Relaxed structures: amorphous Hf71Si29 oxynitride with 23% N

A learned potential made each cell by melting and quenching, and DFT then relaxed it at 0 K.

A cell of the glass, with its volume free (Hf25N14O49Si10), relaxed in r2SCAN+rVV10:
98
Lattice="10.6426 0 0 0 10.6426 0 0 0 10.6426" pbc="T T T"
N 6.077 2.067 0.146
O 1.403 9.39 0.155
Hf 10.136 10.136 0.176
O 3.188 1.235 0.348
O 3.145 4.287 0.288
Si 5.294 9.032 0.439
Si 6.536 3.687 0.505
Hf 4.772 5.774 0.492
O 5.883 7.541 0.506
Hf 1.788 2.788 0.614
O 8.169 3.383 0.588
O 8.565 0.79 0.788
O 0.009 4.018 1.011
O 0.484 1.171 1.096
O 3.122 7.1 1.223
Hf 8.488 7.537 1.311
Hf 2.765 10.215 1.521
N 5.791 4.434 1.827
O 10.047 8.882 1.789
O 4.735 9.765 1.843
Hf 6.611 0.516 1.855
Hf 9.523 2.341 1.943
O 7.418 9.28 1.983
O 10.049 6.433 2.306
O 1.564 3.111 2.583
O 5.186 1.88 2.874
Si 3.032 7.23 2.88
O 7.818 1.709 2.96
Si 5.396 3.465 3.125
Hf 0.311 4.8 3.142
O 7.339 6.939 3.059
N 2.168 8.748 3.142
O 2.874 0.752 3.244
O 9.182 3.927 3.326
O 1.981 6.111 3.539
O 4.475 6.855 3.471
Hf 0.064 7.874 3.579
O 10.169 1.774 3.837
O 4.089 4.101 3.8
O 6.144 10.389 3.836
Hf 7.275 8.777 3.971
Hf 1.494 1.938 4.284
O 6.569 3.769 4.263
N 9.207 8.955 4.36
Hf 6.182 5.859 4.454
Hf 4.623 0.757 4.574
Hf 8.315 2.605 4.727
Si 2.034 9.448 4.771
O 1.254 3.868 4.867
O 0.965 0.08 4.966
O 10.339 6.025 4.96
Hf 2.982 4.84 5.266
O 6.127 7.791 5.403
N 0.921 8.388 5.495
N 3.498 9.83 5.491
O 3.449 2.091 5.642
O 7.799 5.678 5.597
O 6.397 1.488 5.68
O 4.877 5.51 6.034
Hf 9.877 9.808 6.008
O 9.468 3.724 6.129
Si 9.294 5.379 6.089
N 8.955 1.217 6.357
O 2.557 6.353 6.515
N 7.619 9.676 6.52
Si 7.347 0.692 6.758
Si 6.454 8.55 6.852
O 1.387 1.751 7.075
O 2.681 3.904 7.085
Hf 0.819 7.219 7.161
Si 3.523 9.647 7.198
Si 2.984 2.191 7.271
Hf 4.333 6.954 7.4
Hf 10.214 2.296 7.616
N 9.744 5.946 7.638
N 5.016 8.969 7.57
O 10.034 8.655 7.713
O 3.554 0.551 7.813
O 6.816 7.273 7.833
N 2.475 8.5 7.942
O 6.744 1.111 8.249
O 3.806 2.664 8.695
Hf 8.6 7.448 8.692
O 8.978 3.354 8.83
Hf 2.635 4.68 8.974
O 9.752 0.844 9.081
N 3.921 6.321 9.25
N 1.156 6.192 9.328
O 1.032 3.327 9.37
Hf 4.718 1.002 9.616
Hf 8 1.8 9.723
Hf 10.064 4.926 9.761
Hf 2.376 7.779 9.867
O 6.075 4.733 9.994
O 8.732 8.853 10.176
N 8.727 6.267 10.348
O 3.88 9.335 10.285
O 6.188 10.247 10.479

A cell of the glass, with its volume free (Hf26N16O50Si11), relaxed in r2SCAN+rVV10:
103
Lattice="10.864 0 0 0 10.864 0 0 0 10.864" pbc="T T T"
N 1.339 9.545 0.009
N 2.901 0.72 0.128
O 3.351 3.521 0.123
N 4.236 7.778 0.252
O 8.099 6.688 0.503
Si 7.936 5.067 0.628
O 2.052 6.192 0.605
Hf 0.307 5.222 0.7
Hf 0.892 0.819 0.765
O 10.434 2.338 0.862
Hf 3.358 9.591 0.968
O 6.427 4.897 1.14
Si 6.883 1.416 1.189
Hf 3.657 2.057 1.383
O 5.592 2.355 1.639
Hf 0.352 8.658 1.561
N 9.192 4.642 1.789
O 10.505 6.836 1.886
O 8.016 2.37 1.964
Si 9.55 2.963 2.063
N 7.078 0.133 2.273
O 1.074 4.213 2.29
O 10.754 10.493 2.307
N 4.301 10.797 2.351
O 2.011 1.434 2.508
O 2.245 8.634 2.469
Hf 5.507 4.704 2.814
O 4.543 6.343 3.02
O 3.601 3.679 3.1
Si 5.778 10.346 3.12
Si 2.165 4.433 3.418
Hf 9.068 6.17 3.354
N 9.97 2.409 3.605
O 5.667 8.761 3.573
O 8.518 8.217 3.746
Hf 7.465 1.59 3.936
O 7.028 5.89 3.948
O 2.235 5.984 3.916
Hf 3.504 7.731 3.966
Hf 3.395 0.718 4.093
O 6.389 3.368 4.1
Hf 10.606 0.522 4.162
O 10.645 7.193 4.364
N 5.767 0.491 4.559
O 8.702 0.231 4.911
O 1.58 0.466 4.936
O 1.587 3.827 4.899
O 3.56 9.776 4.916
Si 9.665 8.363 4.961
Hf 6.695 7.845 5.149
N 9.25 5.211 5.231
O 10.725 9.555 5.227
Hf 10.244 3.351 5.499
O 2.073 7.859 5.528
O 4.696 7.358 5.63
O 3.847 1.827 5.738
O 8.222 2.642 5.703
Hf 7.122 4.446 5.677
Hf 0.97 6.127 5.7
Hf 1.853 9.71 6.149
N 8.67 7.886 6.207
Hf 3.189 3.546 6.374
O 5.002 4.386 6.351
N 10.636 1.618 6.543
Hf 5.354 0.13 6.567
O 6.752 6.297 6.624
N 6.626 9.385 6.734
O 2.694 5.601 6.787
Hf 8.736 0.891 6.939
N 0.215 4.378 7.206
Hf 4.721 6.274 7.309
Hf 9.047 6.065 7.392
N 0.13 7.004 7.384
O 3.424 10.612 7.367
O 6.663 1.358 7.48
Si 8.06 8.825 7.51
O 7.877 4.32 7.607
O 9.107 10.02 7.916
O 1.071 9.704 8.006
O 2.852 3.16 8.3
Hf 0.081 2.609 8.476
O 9.072 2.031 8.64
Hf 1.314 5.565 8.598
O 5.278 7.674 8.579
N 8.448 7.648 8.749
Hf 7.208 2.867 9.035
Hf 0.006 8.326 9.093
O 5.326 3.478 9.158
N 3.561 5.553 9.241
O 2.07 7.537 9.23
Hf 2.486 10.65 9.17
O 0.905 1.106 9.514
Si 3.817 3.901 9.504
O 4.384 9.909 9.844
O 0.69 4.052 9.872
O 10.719 6.422 9.921
Si 5.255 8.505 9.953
O 8.193 4.223 10.174
Si 3.093 6.786 10.369
Si 8.192 7.996 10.408
O 7.05 1.442 10.478
O 6.775 8.815 10.496
O 9.585 8.785 10.842

A cell of the glass, with its volume free (Hf25N14O49Si10), relaxed in r2SCAN+rVV10:
98
Lattice="10.6834 0 0 0 10.6834 0 0 0 10.6834" pbc="T T T"
Si 3.603 6.23 0.025
O 8.511 9.951 0.2
O 5.926 10.546 0.398
Si 9.142 2.263 0.579
O 3.848 4.751 0.605
Hf 2.309 8.831 0.586
O 8.873 3.841 0.764
O 4.874 2.072 0.917
O 7.251 5.885 1.131
N 0.419 10.072 1.078
N 3.181 10.625 1.245
N 4.02 7.36 1.272
O 9.685 7.54 1.345
Hf 1.531 1.206 1.548
Hf 6.674 1.499 1.58
Si 7.847 4.518 1.88
N 8.811 1.334 2.027
Hf 4.537 3.661 2.113
Hf 6.187 7.527 2.154
N 6.653 3.435 2.307
O 7.491 8.991 2.295
Hf 9.369 9.754 2.304
N 2.741 2.695 2.572
N 1.531 5.542 2.68
O 2.175 8.639 2.737
O 0.304 2.928 2.829
O 5.816 0.382 3.006
O 8.968 4.982 2.971
Hf 10.381 6.375 2.958
Hf 3.96 10.026 3.103
Si 1.646 3.895 3.168
Hf 3.187 6.898 3.202
O 2.028 0.319 3.543
O 4.263 5.18 3.526
N 4.899 8.303 3.649
O 10.254 8.34 3.616
O 6.903 6.655 3.785
Hf 9.475 2.133 3.885
N 10.061 0.274 4.269
O 4.723 2.653 4.351
Hf 0.977 9.408 4.542
Hf 2.913 1.809 4.702
N 2.078 3.746 4.845
Hf 6.176 0.734 4.95
O 10.648 5.785 4.942
O 4.227 0.168 4.976
O 2.316 7.739 5.02
O 7.655 2.313 5.062
Hf 6.209 7.71 5.262
Hf 4.198 4.48 5.473
O 7.008 9.691 5.541
O 8.502 4.743 5.738
O 4.515 6.551 5.741
O 10.457 2.6 5.787
O 8.555 7.371 5.899
Si 9.419 6.039 5.982
O 1.763 0.082 6.085
Si 7.48 3.592 6.159
O 6.006 4.197 6.223
O 10.343 9.304 6.343
Si 3.019 7.146 6.418
Hf 10.471 0.655 6.521
Hf 0.934 4.249 6.475
O 3.622 2.787 6.7
O 2.629 5.494 6.694
O 5.892 1.297 6.877
O 3.96 8.492 7.052
O 10.363 5.784 7.326
Hf 8.409 8.96 7.272
O 6.613 7.751 7.369
O 1.794 7.694 7.456
Si 4.549 1.866 7.631
O 7.954 3.056 7.608
N 8.984 0.289 7.936
Hf 2.422 9.664 7.956
O 3.598 0.666 8.115
O 1.091 3.275 8.251
O 0.914 0.638 8.455
Hf 7.342 1.437 8.465
Hf 5.167 8.13 8.718
O 6.74 9.927 8.785
Hf 0.469 6.986 8.889
O 5.304 2.171 9.043
N 9.363 8.2 8.988
Si 1.059 2.086 9.325
O 4.475 6.423 9.324
O 1.117 8.973 9.457
N 3.684 9.34 9.624
Hf 10.224 10.201 9.788
O 10.03 5.751 9.954
Hf 4.139 0.696 10.246
O 2.367 1.87 10.296
O 2.052 6.744 10.317
O 7.759 1.828 10.391
Si 7.02 9.613 10.38
N 10.545 1.792 10.495
Hf 8.631 6.893 10.543
O 6.636 8.027 10.477

A cell of the glass, with its volume free (Hf24N14O47Si10), relaxed in r2SCAN+rVV10:
95
Lattice="10.5102 0 0 0 10.5102 0 0 0 10.5102" pbc="T T T"
N 9.938 9.088 0.049
Si 2.729 0.452 0.278
O 4.331 3.153 0.486
O 7.526 4.474 0.643
O 0.09 6.297 0.671
O 6.705 6.799 0.651
Hf 4.661 7.186 0.839
O 4.185 0.595 1.136
O 2.64 7.059 1.142
O 1.675 1.122 1.292
N 10.124 3.225 1.398
Hf 0.676 8.122 1.367
Si 4.456 2.152 1.713
Hf 8.122 2.712 1.661
N 1.847 4.461 1.902
O 5.073 8.69 1.948
Hf 6.285 10.233 2.04
O 6.043 2.061 2.118
O 4.806 5.573 2.222
Hf 6.852 5.434 2.349
O 8.268 0.822 2.356
Hf 10.405 5.112 2.469
Hf 1.387 2.499 2.656
O 8.704 6.289 2.658
O 3.466 2.519 2.933
N 10.311 8.762 3.133
Hf 3.011 5.502 3.157
O 1.242 6.641 3.202
O 7.514 9.226 3.243
N 7.561 3.814 3.463
O 5.418 0.491 3.755
O 0.159 1.49 3.915
O 6.355 6.872 4.018
O 2.759 9.827 4
Hf 9.332 10.457 3.972
O 0.254 3.966 4.051
Hf 8.362 7.676 4.09
Hf 6.567 2.107 4.411
O 3.581 7.126 4.384
Hf 1.46 8.365 4.418
O 8.353 1.458 5.037
O 2.939 4.527 4.955
Si 5.073 7.403 5.005
Hf 4.053 0.113 5.197
O 5.521 3.702 5.323
Hf 9.901 2.831 5.492
O 8.7 9.028 5.545
O 0.444 9.913 5.474
O 5.049 8.883 5.603
O 3.476 2.025 5.716
O 8.444 6.448 5.752
Si 3.946 3.548 5.881
N 0.767 7.204 5.936
O 5.879 1.013 6.096
Hf 7.101 5.083 6.089
O 5.471 6.358 6.236
O 0.082 4.482 6.625
O 0.567 1.766 6.676
O 8.125 3.437 6.654
Hf 1.98 5.68 6.653
Si 0.864 0.193 6.838
Hf 9.81 8.036 6.963
O 2.494 10.213 6.97
O 3.311 7.153 7.326
N 3.724 4.324 7.384
Si 6.119 0.952 7.683
O 7.743 0.937 8.004
N 10.327 10.011 8.051
Si 10.33 5.013 8.17
Hf 4.8 5.999 8.194
O 9.413 6.415 8.235
O 5.488 10.018 8.206
N 6.789 5.156 8.299
N 5.58 2.351 8.444
Hf 3.18 8.852 8.381
N 1.363 5.498 8.545
O 1.277 8.075 8.485
Hf 7.523 3.097 8.676
O 7.537 8.079 8.742
Hf 3.744 2.999 9.127
Si 6.241 8.924 9.246
O 3.066 1.138 9.347
N 9.48 4.033 9.26
N 4.858 7.926 9.391
Si 0.636 9.271 9.397
Hf 8.807 0.18 9.646
Hf 7.976 6.085 9.716
O 10.31 1.444 9.802
O 3.903 5.386 9.901
O 1.606 3.366 9.971
Si 0.021 2.983 10.23
O 7.846 1.92 10.335
N 2.15 9.442 10.293
Hf 1.941 5.396 10.504
O 6.845 9.877 10.473

A cell of the glass, with its volume free (Hf24N14O47Si10), relaxed in r2SCAN+rVV10:
95
Lattice="10.5167 0 0 0 10.5167 0 0 0 10.5167" pbc="T T T"
N 8.21 8.363 0.221
N 9.988 0.498 0.367
O 1.915 7.952 0.534
Hf 9.574 4.312 0.55
Hf 10.094 7.4 0.571
Hf 2.09 3.626 0.717
O 6.049 3.443 0.81
O 3.356 5.187 1.072
N 0.661 5.57 1.11
Hf 7.218 1.961 1.228
O 6.131 6.249 1.288
O 1.714 0.365 1.453
O 5.325 8.893 1.508
Hf 3.808 0.669 1.625
Si 0.242 1.088 1.785
O 3.262 2.47 1.803
N 0.216 2.828 1.895
O 5.79 0.832 2.04
N 8.542 5.016 2.27
O 9.805 8.169 2.344
Si 7.092 5.887 2.548
Hf 2.055 6.043 2.535
O 8.22 2.124 3.045
O 7.332 7.452 3.18
O 10.504 0.446 3.262
Hf 5.937 9.564 3.273
O 3.752 10.018 3.332
Si 8.699 8.377 3.503
Hf 9.789 3.736 3.55
O 3.207 4.488 3.61
O 6.099 5.051 3.562
O 4.056 6.754 3.613
O 1.537 7.64 3.644
O 7.94 9.865 3.619
O 0.654 5.249 3.919
Si 4.604 5.286 4.136
O 2.685 1.592 4.414
O 5.935 0.934 4.526
Hf 3.232 8.41 4.473
Hf 7.854 1.261 4.928
Hf 0.831 0.778 4.97
O 0.594 2.787 5.026
N 9.317 7.984 4.994
O 8.457 3.423 5.185
N 5.077 9.008 5.191
Hf 2.67 3.434 5.319
Hf 0.395 6.809 5.305
Hf 4.146 0.564 5.423
N 4.569 4.757 5.742
O 9.529 0.364 5.845
N 2.245 9.88 5.854
O 2.463 7.293 6.177
N 10.017 5.414 6.522
N 3.855 2.28 6.644
Si 8.947 4.135 6.574
O 7.108 9.679 6.586
O 7.135 1.863 6.805
Hf 9.007 8.966 6.796
O 2.12 4.531 6.92
Si 5.586 8.908 6.901
O 0.388 8.243 7.024
Hf 5.631 3.386 7.119
O 5.11 7.376 7.149
Si 1.961 8.693 7.066
O 4.772 10.4 7.321
Hf 3.844 5.888 7.38
O 9.735 3.067 7.519
O 7.635 4.693 7.466
O 8.226 7.387 7.691
Hf 0.654 4.866 8.206
Hf 6.728 0.458 8.355
N 4.903 4.616 8.457
Si 7.954 6.035 8.478
O 8.858 10.454 8.524
Hf 3.543 1.509 8.615
N 2.534 8.767 8.621
O 1.377 0.938 8.69
O 6.105 9.05 8.72
O 5.522 1.968 8.824
O 2.083 6.164 8.899
Hf 10.045 1.877 9.099
O 9.354 5.731 9.432
O 6.751 6.114 9.517
O 3.201 3.082 9.693
N 0.571 3.481 9.732
Si 2.743 7.464 9.695
O 10.378 8.849 9.708
O 4.286 7.027 9.903
Hf 1.507 9.993 10.109
O 3.571 0.193 10.209
O 8.523 2.77 10.241
Si 8.849 9.852 10.181
O 7.369 0.348 10.379
Hf 5.095 4.951 10.485
Hf 6.208 8.006 10.475

A cell of the glass, with its volume free (Hf24N14O47Si10), relaxed in r2SCAN+rVV10:
95
Lattice="10.5827 0 0 0 10.5827 0 0 0 10.5827" pbc="T T T"
Hf 7.761 4.132 0.138
Hf 8.309 1.175 0.166
O 1.627 1.385 0.178
Si 4.861 6.26 0.237
Hf 6.105 8.788 0.192
Hf 3.431 0.302 0.4
O 3.619 5.236 0.354
O 6.22 5.345 0.378
O 1.189 6.65 0.376
Hf 0.876 8.69 0.569
O 10.143 10.47 0.631
O 9.824 2.38 0.804
O 7.638 9.96 0.804
Si 2.08 5.393 1.051
Si 0.373 1.23 1.175
O 3.897 2.103 1.228
O 7.986 7.457 1.204
O 7.275 2.303 1.357
N 5.163 7.406 1.47
O 5.16 10.193 1.641
N 2.458 9.592 1.873
O 8.064 4.677 2.021
O 1.138 4.648 2.261
O 2.629 6.521 2.285
N 10.572 8.29 2.443
Si 4.323 2.811 2.593
O 5.371 4.065 2.558
Hf 6.649 6.156 2.572
Hf 8.657 8.981 2.656
N 0.738 1.211 2.791
Hf 3.673 8.182 2.879
Si 5.682 0.081 3.11
O 5.333 1.658 3.327
Hf 0.235 3.137 3.431
Hf 7.133 3.202 3.359
O 7.291 10.569 3.424
Hf 0.832 6.46 3.457
Hf 1.058 9.895 3.623
O 3.167 3.155 3.656
O 8.961 2.357 3.751
N 7.64 7.612 3.773
O 4.89 6.772 4.046
O 9.941 4.928 4.138
O 5.047 9.5 4.089
O 7.073 5.044 4.245
O 2.181 8.123 4.289
N 9.575 9.839 4.649
O 1.998 5.532 4.986
N 10.384 7.217 5.043
Hf 8.349 0.932 5.216
Hf 8.6 6.048 5.204
O 6.843 2.51 5.258
N 0.934 2.824 5.346
Hf 6.683 8.681 5.335
O 1.591 0.069 5.35
Hf 2.837 3.799 5.543
Si 4.845 6.402 5.603
Si 9.871 8.616 5.846
O 4.579 4.844 6.032
Si 1.508 1.393 6.221
O 7.116 10.357 6.195
O 3.191 1.758 6.347
Hf 1.461 7.009 6.401
N 6.182 7.004 6.408
O 8.455 7.967 6.451
O 3.635 7.075 6.582
O 8.764 2.065 6.834
N 8.235 4.806 6.884
Hf 10.197 3.528 6.96
O 0.479 8.71 6.963
O 0.211 5.612 7.206
Hf 6.983 3.032 7.258
O 4.016 10.004 7.25
Si 4.104 1.02 7.558
O 5.515 1.751 7.567
N 0.735 1.679 7.663
N 2.581 4.062 7.726
Hf 7.175 6.196 8.019
Hf 3.93 5.434 8.077
O 5.924 4.643 8.333
O 2.158 6.844 8.447
Hf 3.539 8.558 8.547
O 10.401 3.718 8.898
O 3.385 1.369 9.002
Hf 1.72 2.684 9.099
Hf 0.355 5.675 9.248
O 7.711 2.526 9.345
N 4.831 7.069 9.332
O 7.407 7.934 9.339
N 8.775 5.693 9.73
O 2.261 9.383 9.798
O 4.777 9.797 9.767
O 10.006 7.989 9.872
Si 8.616 7.293 10.263
O 1.486 4.365 10.417
